Relaxed crystal structures

RbTiCl4 (Cmcm), relaxed in r2SCAN+rVV10:
{"group": "Cmcm", "cell": {"a": 5.096, "b": 13.299, "c": 9.677}, "sites": [["Ti", "4a", 0, 0, 0], ["Cl", "4b", 0.5, 0, 0], ["Cl", "4c", 0, -0.0463, 0.25], ["Cl", "8f", 0, 0.1702, 0.0517], ["Rb", "4c", 0.5, 0.195, 0.25]]}

NaTiCl4 (P21/c), relaxed in r2SCAN+rVV10:
{"group": "P2_1/c", "cell": {"a": 7.807, "b": 6.208, "c": 6.769, "beta": 122.49}, "sites": [["Ti", "2a", 0, 0, 0], ["Na", "2b", 0.5, 0, 0], ["Cl", "4e", 0.1073, 0.3262, 0.2524], ["Cl", "4e", 0.3297, -0.1362, 0.2373]]}

ZrTiCl6 (C2), relaxed in r2SCAN+rVV10:
{"group": "C2", "cell": {"a": 6.228, "b": 10.528, "c": 6.3, "beta": 109.09}, "sites": [["Ti", "2a", 0, 0.151, 0], ["Zr", "2a", 0, -0.1602, 0], ["Cl", "4c", 0.2433, -0.0035, 0.2615], ["Cl", "4c", 0.2486, 0.3234, 0.2344], ["Cl", "4c", 0.2479, -0.3362, 0.2312]]}

TiICl2 (C2/m), relaxed in r2SCAN+rVV10:
{"group": "C2/m", "cell": {"a": 6.125, "b": 11.972, "c": 6.228, "beta": 99.75}, "sites": [["Ti", "4g", 0, 0.1676, 0], ["I", "4i", 0.2148, 0, 0.264], ["Cl", "8j", 0.2261, 0.3136, 0.225]]}

ZrTi2Cl6 (P-31m), relaxed in r2SCAN+rVV10:
{"group": "P-31m", "cell": {"a": 5.876, "c": 6.275}, "sites": [["Zr", "1a", 0, 0, 0], ["Ti", "2c", "1/3", "2/3", 0], ["Cl", "6k", 0.3414, 0, 0.2559]]}

NaTiCl4 (Cmcm), relaxed in r2SCAN+rVV10:
{"group": "Cmcm", "cell": {"a": 4.971, "b": 11.937, "c": 9.412}, "sites": [["Ti", "4a", 0, 0, 0], ["Cl", "4b", 0.5, 0, 0], ["Cl", "4c", 0, -0.0755, 0.25], ["Cl", "8f", 0, 0.1829, 0.0806], ["Na", "4c", 0.5, 0.1863, 0.25]]}

LiTiCl4 (I-4m2), relaxed in r2SCAN+U:
{"group": "I-4m2", "cell": {"a": 5.018, "c": 10.712}, "sites": [["Ti", "2a", 0, 0, 0], ["Li", "2c", 0, 0.5, 0.25], ["Cl", "4e", 0, 0, 0.2189], ["Cl", "4f", 0, 0.5, 0.0129]]}
